Relaxed structures from a DFT study of Tc on Mg's site in MgO (Fm-3m)

They can include metastable forms and reference structures, such as a clean host or a free molecule. Learned potentials proposed many of the starting structures, and made any amorphous part.

A periodic cell (Mg79O80Tc, net moment 1 μB), relaxed in DD-r2SCAN (33.3% exact exchange):
160
Lattice="4.1658 8.3316 -8.3316 8.3316 8.3316 4.1658 8.3316 -8.3316 4.1658" pbc="T T T"
O 8.327 4.168 -6.249
Mg 4.164 6.248 -6.246
O 6.247 6.249 -6.249
Mg 8.328 6.251 -6.249
Mg 6.245 8.333 -6.246
Mg 8.33 10.415 -6.248
Mg 12.497 0.008 -4.159
O 8.328 2.083 -4.163
Mg 10.422 2.083 -4.159
Mg 4.166 4.164 -4.166
O 6.248 4.166 -4.165
Mg 8.33 4.164 -4.165
O 10.417 4.163 -4.169
Mg 12.497 4.158 -4.159
O 4.164 6.245 -4.162
Mg 6.248 6.248 -4.165
O 8.332 6.245 -4.168
Mg 10.416 6.249 -4.165
O 12.497 6.252 -4.163
O 6.248 8.329 -4.165
Mg 8.331 8.328 -4.169
O 10.415 8.331 -4.168
Mg 12.496 8.333 -4.164
O 8.333 10.415 -4.17
Mg 10.417 10.415 -4.169
O 10.415 12.498 -4.168
Mg 12.496 12.496 -4.164
O 12.497 14.578 -4.163
O 12.496 2.083 -4.058
Mg 6.251 -0.002 -2.082
O 8.332 0 -2.083
Mg 10.415 0.001 -2.08
O 12.496 -0.008 -2.071
O 2.137 2.083 -2.082
Mg 4.182 2.083 -2.081
O 6.25 2.083 -2.081
Mg 8.331 2.083 -2.082
O 10.406 2.083 -2.071
Mg 12.495 2.083 -2.054
O 14.586 2.083 -2.072
O 4.169 4.168 -2.081
Mg 6.251 4.168 -2.082
O 8.332 4.166 -2.083
Mg 10.415 4.165 -2.08
O 12.496 4.174 -2.071
Mg 14.577 4.165 -2.08
O 6.249 6.249 -2.082
Mg 8.332 6.248 -2.084
O 10.414 6.249 -2.082
Mg 12.496 6.249 -2.08
O 14.579 6.248 -2.083
Mg 16.659 6.247 -2.083
Mg 6.251 8.333 -2.085
O 8.332 8.324 -2.094
Mg 10.413 8.333 -2.085
O 12.496 8.332 -2.081
Mg 14.577 8.33 -2.083
O 16.658 8.33 -2.083
Mg 8.333 10.415 -2.111
O 10.422 10.415 -2.094
Mg 12.496 10.415 -2.083
O 14.578 10.415 -2.083
Mg 16.646 10.415 -2.083
Mg 10.413 12.496 -2.085
O 12.496 12.498 -2.081
Mg 14.577 12.499 -2.083
O 10.411 -4.169 0.005
Mg 6.25 -2.082 -0.001
O 8.331 -2.08 -0.002
Mg 10.412 -2.082 0
O 2.079 0.003 -0.003
Mg 4.166 0.002 0.002
O 6.249 0 0
Mg 8.331 0.001 -0.001
O 10.413 -0.001 0.003
Mg 12.496 -0.004 0.004
Mg 2.074 2.083 0.007
O 4.168 2.083 0.004
Mg 6.249 2.083 0.003
O 8.329 2.083 0.002
Mg 10.41 2.083 0.004
O 12.495 2.083 0.006
Mg 14.58 2.083 0
Mg 4.166 4.164 0.002
O 6.249 4.166 0
Mg 8.331 4.165 -0.001
O 10.413 4.167 0.003
Mg 12.496 4.17 0.004
O 14.58 4.168 0.001
Mg 16.663 4.17 -0.003
Mg 6.25 6.248 -0.001
O 8.331 6.246 -0.002
Mg 10.412 6.248 0
Mg 14.58 6.25 0
Mg 18.747 6.248 0.001
O 12.496 6.252 0.003
O 16.664 6.252 -0.002
Mg 8.331 8.34 -0.006
O 10.411 8.335 0.005
Mg 12.497 8.334 0
O 14.58 8.332 0
Mg 16.662 8.334 0.001
O 18.748 8.335 -0.004
Mg 10.406 10.415 -0.006
O 12.5 10.415 -0.001
Mg 14.58 10.415 0
Mg 6.234 -4.151 2.083
Mg 10.428 -4.151 2.084
O 8.331 -4.112 2.083
O 6.246 -2.079 2.083
Mg 8.331 -2.066 2.083
O 10.416 -2.079 2.084
Mg 12.5 -2.081 2.084
O 4.164 -0.001 2.082
Mg 6.246 0.002 2.083
O 8.331 0.002 2.083
Mg 10.416 0.002 2.084
O 12.498 -0.001 2.085
O 6.248 2.083 2.083
Mg 8.331 2.083 2.083
O 10.414 2.083 2.083
Mg 12.498 2.083 2.083
O 14.574 2.083 2.073
Mg 6.246 4.164 2.083
O 8.331 4.164 2.083
Mg 10.416 4.164 2.084
O 12.498 4.167 2.085
Mg 14.582 4.165 2.081
O 16.663 4.174 2.072
O 6.246 6.245 2.083
Mg 8.331 6.232 2.083
O 10.416 6.245 2.084
Mg 12.5 6.247 2.084
O 14.58 6.248 2.084
Mg 16.664 6.249 2.081
O 18.745 6.249 2.083
O 8.331 8.277 2.083
Mg 10.428 8.317 2.084
O 12.501 8.33 2.084
O 16.663 2.083 4.059
O 10.411 -4.168 4.163
Mg 10.412 -2.082 4.168
O 12.497 -2.083 4.166
O 10.413 0 4.166
Mg 12.496 0.002 4.165
O 14.583 0.003 4.17
O 8.333 2.083 4.164
Mg 10.413 2.083 4.164
O 12.494 2.083 4.163
Mg 14.588 2.083 4.16
O 10.413 4.166 4.166
Mg 12.496 4.164 4.165
O 14.583 4.163 4.17
Mg 16.663 4.158 4.16
Mg 10.412 6.248 4.168
O 12.497 6.249 4.166
O 12.495 -4.165 6.248
Mg 14.565 -0.015 6.249
O 14.525 2.083 6.249
Tc 16.663 2.083 6.249

A periodic cell (Mg79O80Tc, charge +2, net moment 3 μB), relaxed in r2SCAN:
160
Lattice="4.2038 8.4076 -8.4076 8.4076 8.4076 4.2038 8.4076 -8.4076 4.2038" pbc="T T T"
Mg 4.202 8.36 -8.36
Mg 4.202 6.297 -6.296
O 6.301 6.307 -6.308
Mg 8.398 6.314 -6.305
Mg 6.308 8.403 -6.296
Mg 8.415 10.51 -6.3
O 8.414 2.102 -4.217
Mg 10.462 2.102 -4.156
Mg 4.211 4.209 -4.206
O 6.304 4.203 -4.203
Mg 8.398 4.209 -4.2
O 10.522 4.191 -4.217
Mg 12.61 4.252 -4.156
O 4.2 6.304 -4.199
Mg 6.304 6.306 -4.203
O 8.409 6.304 -4.207
Mg 10.504 6.316 -4.2
O 6.304 8.409 -4.203
Mg 8.406 8.405 -4.211
O 10.506 8.408 -4.204
Mg 12.609 8.416 -4.201
O 8.404 10.51 -4.212
Mg 10.511 10.51 -4.212
O 12.606 10.51 -4.2
O 10.506 12.611 -4.204
Mg 12.609 12.603 -4.201
Mg 8.407 10.51 -2.155
Mg 6.312 -0.003 -2.101
O 8.412 0.001 -2.104
Mg 10.504 -0.004 -2.092
O 12.61 0.011 -2.106
O 2.032 2.102 -2.101
Mg 4.257 2.102 -2.1
O 6.314 2.102 -2.103
Mg 8.402 2.102 -2.093
O 10.523 2.102 -2.107
O 14.698 2.102 -2.108
O 4.198 4.193 -2.101
Mg 6.312 4.206 -2.101
O 8.412 4.203 -2.104
Mg 10.504 4.208 -2.092
O 12.61 4.193 -2.106
Mg 14.715 4.209 -2.093
O 6.308 6.307 -2.098
Mg 8.407 6.297 -2.11
O 10.508 6.306 -2.101
Mg 12.609 6.314 -2.092
O 14.708 6.304 -2.104
Mg 16.805 6.297 -2.102
Mg 6.301 8.403 -2.109
O 8.407 8.419 -2.096
Mg 10.512 8.404 -2.11
O 12.604 8.409 -2.098
Mg 14.704 8.405 -2.101
O 10.494 10.51 -2.095
Mg 12.614 10.51 -2.109
O 14.702 10.51 -2.098
Mg 16.759 10.51 -2.102
Mg 10.512 12.615 -2.11
O 12.604 12.61 -2.098
Mg 14.704 12.614 -2.101
Mg 12.609 2.102 -2.046
O 10.494 -4.217 0.015
Mg 6.302 -2.092 -0.004
O 8.408 -2.106 0.012
Mg 10.513 -2.092 -0.002
O 2.086 0.013 -0.013
Mg 4.212 -0.004 0.005
O 6.306 0 -0.001
Mg 8.408 0.009 -0.001
O 10.51 0 0.002
Mg 12.61 -0.003 0.009
Mg 2.147 2.102 0.047
O 4.197 2.102 -0.013
Mg 6.313 2.102 0.004
O 8.411 2.102 -0.002
Mg 10.505 2.102 0.01
O 12.613 2.102 0.01
Mg 14.712 2.102 0.001
Mg 4.212 4.208 0.005
O 6.306 4.203 -0.001
Mg 8.408 4.195 -0.001
O 10.51 4.203 0.002
Mg 12.61 4.207 0.009
O 14.712 4.203 0.001
Mg 16.814 4.207 -0.007
Mg 6.302 6.296 -0.004
O 8.408 6.31 0.013
Mg 10.513 6.296 -0.002
O 12.607 6.307 0.005
Mg 14.712 6.306 0.001
O 16.817 6.307 -0.003
Mg 18.911 6.296 0.004
Mg 8.407 8.36 -0.046
O 10.494 8.421 0.015
Mg 12.618 8.403 -0.002
O 14.712 8.409 0.001
Mg 16.806 8.403 0.004
O 18.93 8.421 -0.013
Mg 10.554 10.51 -0.045
O 12.603 10.51 0.015
Mg 14.712 10.51 0.001
O 8.406 -4.272 2.103
Mg 6.258 -4.156 2.102
Mg 10.555 -4.156 2.103
O 6.316 -2.106 2.101
O 10.497 -2.107 2.104
Mg 12.619 -2.094 2.103
Mg 8.406 -2.045 2.103
O 4.199 0.001 2.097
Mg 6.303 0.009 2.101
O 8.406 0.008 2.103
Mg 10.51 0.009 2.104
O 12.613 0.001 2.109
O 6.302 2.102 2.099
Mg 8.406 2.102 2.103
O 10.511 2.102 2.107
Mg 12.602 2.102 2.098
O 14.726 2.102 2.11
Mg 6.303 4.195 2.101
O 8.406 4.196 2.103
Mg 10.51 4.195 2.104
O 12.613 4.203 2.109
Mg 14.709 4.209 2.094
O 16.814 4.193 2.108
Mg 8.406 6.249 2.103
O 6.316 6.31 2.102
O 10.497 6.31 2.104
Mg 12.619 6.298 2.103
O 14.716 6.304 2.106
Mg 16.815 6.314 2.094
O 18.916 6.306 2.103
Mg 10.555 8.36 2.103
O 12.605 8.419 2.103
O 8.406 8.476 2.103
O 8.406 -6.306 4.136
O 10.494 -4.217 4.191
O 8.405 -2.106 4.193
Mg 10.511 -2.092 4.209
O 12.61 -2.102 4.205
O 10.507 0 4.207
Mg 12.601 -0.004 4.201
O 14.726 0.013 4.219
Mg 10.499 2.102 4.201
O 12.616 2.102 4.219
Mg 14.666 2.102 4.159
O 10.507 4.203 4.207
Mg 12.601 4.208 4.201
O 14.726 4.191 4.219
Mg 16.814 4.251 4.158
O 8.405 6.31 4.193
Mg 10.511 6.296 4.209
O 12.61 6.306 4.205
O 16.814 2.102 4.273
O 12.607 -4.205 6.301
O 12.615 0.011 6.306
Mg 14.665 -0.048 6.306
O 14.781 2.102 6.307
Tc 16.814 2.102 6.307
O 12.615 4.193 6.306

A periodic cell (Mg79O80Tc, charge +1, net moment 2 μB), relaxed in r2SCAN:
160
Lattice="4.2038 8.4076 -8.4076 8.4076 8.4076 4.2038 8.4076 -8.4076 4.2038" pbc="T T T"
Mg 4.202 8.387 -8.366
Mg 4.202 6.302 -6.298
O 6.301 6.308 -6.307
Mg 8.4 6.31 -6.305
Mg 6.307 8.407 -6.299
Mg 8.41 10.51 -6.303
O 8.406 2.102 -4.205
Mg 10.491 2.102 -4.185
O 12.61 2.102 -4.178
Mg 4.208 4.204 -4.206
O 6.304 4.204 -4.203
Mg 8.4 4.204 -4.2
O 10.516 4.197 -4.211
Mg 12.61 4.225 -4.162
O 4.201 6.304 -4.2
Mg 6.304 6.306 -4.203
O 8.408 6.304 -4.206
Mg 10.506 6.309 -4.201
O 6.304 8.407 -4.203
Mg 8.407 8.406 -4.208
O 10.509 8.406 -4.205
Mg 12.61 8.411 -4.202
O 8.407 10.51 -4.208
Mg 10.511 10.51 -4.208
O 12.609 10.51 -4.203
O 10.509 12.614 -4.205
Mg 12.61 12.608 -4.202
Mg 6.309 -0.002 -2.1
O 8.409 -0.001 -2.101
Mg 10.504 0 -2.094
O 12.609 0.002 -2.097
O 2.125 2.102 -2.101
Mg 4.235 2.102 -2.1
O 6.31 2.102 -2.1
Mg 8.404 2.102 -2.097
O 10.51 2.102 -2.099
Mg 12.609 2.102 -2.069
O 14.71 2.102 -2.1
O 4.206 4.202 -2.1
Mg 6.309 4.206 -2.1
O 8.409 4.205 -2.101
Mg 10.504 4.204 -2.094
O 12.609 4.202 -2.097
Mg 14.715 4.204 -2.095
O 6.308 6.308 -2.099
Mg 8.407 6.302 -2.107
O 10.508 6.306 -2.101
Mg 12.61 6.31 -2.095
O 14.709 6.304 -2.103
Mg 16.808 6.302 -2.101
O 8.407 8.41 -2.105
Mg 10.512 8.407 -2.108
O 12.608 8.406 -2.101
Mg 14.707 8.406 -2.102
O 16.81 8.41 -2.102
Mg 8.408 10.51 -2.133
O 10.506 10.51 -2.103
Mg 12.612 10.51 -2.105
O 14.707 10.51 -2.102
Mg 16.782 10.51 -2.102
Mg 10.512 12.612 -2.108
O 12.607 12.613 -2.101
Mg 14.707 12.614 -2.102
O 16.81 12.609 -2.102
O 10.5 -4.21 0.009
Mg 6.303 -2.099 -0.001
O 8.407 -2.11 0.01
Mg 10.511 -2.099 0
O 2.092 0.007 -0.007
Mg 4.209 0 0.005
O 6.307 -0.002 0.002
Mg 8.407 0.004 0.001
O 10.508 -0.002 0.004
Mg 12.609 -0.002 0.006
Mg 2.118 2.102 0.019
O 4.204 2.102 -0.001
Mg 6.309 2.102 0.004
O 8.407 2.102 0.001
Mg 10.505 2.102 0.006
O 12.61 2.102 0.006
Mg 14.712 2.102 0.001
Mg 4.209 4.204 0.005
O 6.307 4.206 0.002
Mg 8.407 4.2 0.001
O 10.508 4.206 0.004
Mg 12.609 4.206 0.006
O 14.712 4.204 0.001
Mg 16.815 4.206 -0.004
Mg 6.303 6.303 -0.001
O 8.407 6.314 0.009
Mg 10.511 6.303 0
O 12.608 6.308 0.004
Mg 14.712 6.306 0.001
O 16.816 6.308 -0.002
Mg 18.913 6.303 0.002
Mg 8.407 8.387 -0.039
O 10.5 8.414 0.009
Mg 12.616 8.407 -0.002
O 14.712 8.407 0.001
Mg 16.808 8.407 0.004
O 18.924 8.414 -0.007
Mg 10.526 10.51 -0.016
O 12.611 10.51 0.003
Mg 14.712 10.51 0.001
Mg 6.264 -4.183 2.103
O 8.406 -4.25 2.103
Mg 10.548 -4.183 2.103
O 6.313 -2.11 2.102
Mg 8.406 -2.07 2.103
O 10.5 -2.11 2.104
Mg 12.616 -2.098 2.104
O 4.202 -0.001 2.1
Mg 6.304 0.004 2.103
O 8.406 0.002 2.103
Mg 10.509 0.004 2.103
O 12.61 -0.001 2.106
Mg 14.709 0 2.097
O 6.305 2.102 2.102
Mg 8.406 2.102 2.103
O 10.508 2.102 2.104
Mg 12.606 2.102 2.101
O 14.714 2.102 2.102
Mg 6.304 4.2 2.103
O 8.406 4.203 2.103
Mg 10.509 4.2 2.103
O 12.61 4.205 2.106
Mg 14.709 4.204 2.097
O 16.815 4.202 2.099
O 6.313 6.314 2.102
Mg 8.406 6.274 2.103
O 10.5 6.314 2.104
Mg 12.616 6.302 2.104
O 14.715 6.304 2.105
Mg 16.814 6.31 2.097
O 18.916 6.306 2.103
Mg 10.548 8.387 2.103
O 12.614 8.41 2.104
O 8.406 8.454 2.103
O 10.5 -4.21 4.197
O 8.405 -2.11 4.196
Mg 10.51 -2.099 4.207
O 12.61 -2.102 4.205
O 10.506 -0.002 4.204
Mg 12.603 0 4.201
O 14.72 0.007 4.213
Mg 10.503 2.102 4.202
O 12.608 2.102 4.207
Mg 14.695 2.102 4.187
O 16.814 2.102 4.18
O 10.506 4.206 4.204
Mg 12.603 4.204 4.201
O 14.72 4.197 4.213
Mg 16.814 4.225 4.165
O 8.405 6.314 4.196
Mg 10.51 6.303 4.207
O 12.61 6.306 4.205
O 12.61 -4.202 6.304
Mg 14.672 -0.021 6.306
O 14.687 2.102 6.306
Tc 16.814 2.102 6.307

A periodic cell (Mg79O80Tc, net moment 1 μB), relaxed in r2SCAN:
160
Lattice="4.2038 8.4076 -8.4076 8.4076 8.4076 4.2038 8.4076 -8.4076 4.2038" pbc="T T T"
O 8.403 4.205 -6.306
Mg 4.201 6.306 -6.303
O 6.304 6.306 -6.305
Mg 8.403 6.308 -6.306
Mg 6.302 8.409 -6.303
Mg 8.405 10.51 -6.305
Mg 12.61 0.011 -4.198
O 8.404 2.102 -4.202
Mg 10.519 2.102 -4.199
Mg 4.203 4.202 -4.203
O 6.304 4.204 -4.203
Mg 8.406 4.202 -4.202
O 10.511 4.201 -4.207
Mg 12.61 4.193 -4.198
O 4.201 6.302 -4.2
Mg 6.304 6.305 -4.203
O 8.408 6.302 -4.206
Mg 10.51 6.306 -4.202
O 12.61 6.308 -4.201
O 6.304 8.405 -4.203
Mg 8.407 8.403 -4.207
O 10.509 8.407 -4.206
Mg 12.61 8.409 -4.201
O 8.409 10.51 -4.208
Mg 10.512 10.51 -4.206
O 10.509 12.612 -4.206
Mg 12.61 12.61 -4.201
O 12.61 14.711 -4.201
O 12.61 2.102 -4.091
Mg 6.307 -0.002 -2.101
O 8.407 0 -2.102
Mg 10.51 0.001 -2.098
O 12.609 -0.007 -2.089
O 2.155 2.102 -2.1
Mg 4.221 2.102 -2.1
O 6.307 2.102 -2.1
Mg 8.408 2.102 -2.101
O 10.5 2.102 -2.089
Mg 12.609 2.102 -2.07
O 14.718 2.102 -2.09
O 4.206 4.205 -2.1
Mg 6.307 4.206 -2.101
O 8.407 4.204 -2.102
Mg 10.51 4.203 -2.098
O 12.609 4.211 -2.089
Mg 14.709 4.203 -2.099
O 6.305 6.306 -2.1
Mg 8.407 6.306 -2.102
O 10.508 6.306 -2.101
Mg 12.609 6.306 -2.099
O 14.712 6.306 -2.101
Mg 16.811 6.304 -2.102
Mg 6.307 8.409 -2.103
O 8.407 8.4 -2.113
Mg 10.507 8.409 -2.103
O 12.609 8.408 -2.1
Mg 14.709 8.406 -2.101
O 16.811 8.407 -2.102
Mg 8.408 10.51 -2.132
O 10.516 10.51 -2.112
Mg 12.609 10.51 -2.101
O 14.71 10.51 -2.102
Mg 16.795 10.51 -2.102
Mg 10.507 12.61 -2.103
O 12.609 12.612 -2.1
Mg 14.709 12.614 -2.101
O 10.505 -4.207 0.005
Mg 6.307 -2.101 0
O 8.406 -2.099 -0.001
Mg 10.506 -2.102 0
O 2.098 0.003 -0.003
Mg 4.203 0.002 0.002
O 6.305 0 0.001
Mg 8.407 0.001 -0.001
O 10.507 -0.001 0.004
Mg 12.61 -0.004 0.005
Mg 2.089 2.102 0.006
O 4.205 2.102 0.004
Mg 6.306 2.102 0.003
O 8.404 2.102 0.003
Mg 10.505 2.102 0.005
O 12.608 2.102 0.007
Mg 14.712 2.102 0.001
Mg 4.203 4.202 0.002
O 6.305 4.204 0.001
Mg 8.407 4.203 -0.001
O 10.507 4.205 0.004
Mg 12.61 4.208 0.005
O 14.712 4.207 0.001
Mg 16.814 4.208 -0.003
Mg 6.307 6.305 0
O 8.406 6.303 -0.001
Mg 10.506 6.306 0
O 12.609 6.31 0.004
Mg 14.712 6.307 0.001
O 16.815 6.31 -0.002
Mg 18.918 6.306 0.002
Mg 8.407 8.419 -0.004
O 10.505 8.411 0.005
Mg 12.61 8.41 0.001
O 14.712 8.408 0.001
Mg 16.814 8.41 0.001
O 18.919 8.411 -0.003
Mg 10.497 10.51 -0.003
O 12.613 10.51 0
Mg 14.712 10.51 0.001
Mg 6.292 -4.191 2.103
Mg 10.521 -4.191 2.103
O 8.406 -4.149 2.103
O 6.303 -2.099 2.102
Mg 8.406 -2.083 2.103
O 10.51 -2.099 2.104
Mg 12.613 -2.1 2.104
O 4.201 -0.001 2.101
Mg 6.303 0.002 2.102
O 8.406 0.003 2.103
Mg 10.51 0.002 2.104
O 12.611 -0.001 2.104
O 6.305 2.102 2.103
Mg 8.406 2.102 2.103
O 10.508 2.102 2.103
Mg 12.612 2.102 2.103
O 14.706 2.102 2.092
Mg 6.303 4.202 2.102
O 8.406 4.201 2.103
Mg 10.51 4.202 2.104
O 12.611 4.205 2.104
Mg 14.715 4.203 2.101
O 16.815 4.211 2.091
O 6.303 6.303 2.102
Mg 8.406 6.287 2.103
O 10.51 6.303 2.104
Mg 12.613 6.304 2.104
O 14.713 6.306 2.103
Mg 16.815 6.306 2.101
O 18.916 6.306 2.103
O 8.406 8.353 2.103
Mg 10.521 8.395 2.103
O 12.614 8.407 2.104
O 16.814 2.102 4.093
O 10.505 -4.206 4.201
Mg 10.506 -2.101 4.206
O 12.61 -2.102 4.205
O 10.508 0 4.205
Mg 12.61 0.002 4.204
O 14.715 0.003 4.209
O 8.408 2.102 4.203
Mg 10.507 2.102 4.203
O 12.608 2.102 4.202
Mg 14.724 2.102 4.2
O 10.508 4.204 4.205
Mg 12.61 4.202 4.204
O 14.715 4.201 4.208
Mg 16.814 4.193 4.2
Mg 10.506 6.305 4.206
O 12.61 6.306 4.205
O 12.609 -4.203 6.305
Mg 14.699 -0.013 6.306
O 14.658 2.102 6.306
Tc 16.814 2.102 6.307
